Relaxed surfaces of ScPt5Bi2 (I4/mmm)

Miller indices refer to the conventional cell with roughly a = 4.0 Å, c = 19.9 Å. A slab's termination, or an adsorbate's site, needn't be the most stable one. Unless it was free, the lattice is the bulk crystal's, which may come from another functional.

A (001) slab (2 Bi, 5 Pt and 1 Sc atoms), relaxed in r2SCAN:
8
Lattice="3.9594 0 0 0 3.9594 0 0 0 22.7497" pbc="T T F"
Bi 0 0 7.457
Pt 1.98 0 9.368
Pt 0 1.98 9.368
Pt 0 0 11.375
Sc 1.98 1.98 11.375
Pt 1.98 0 13.381
Pt 0 1.98 13.381
Bi 0 0 15.293
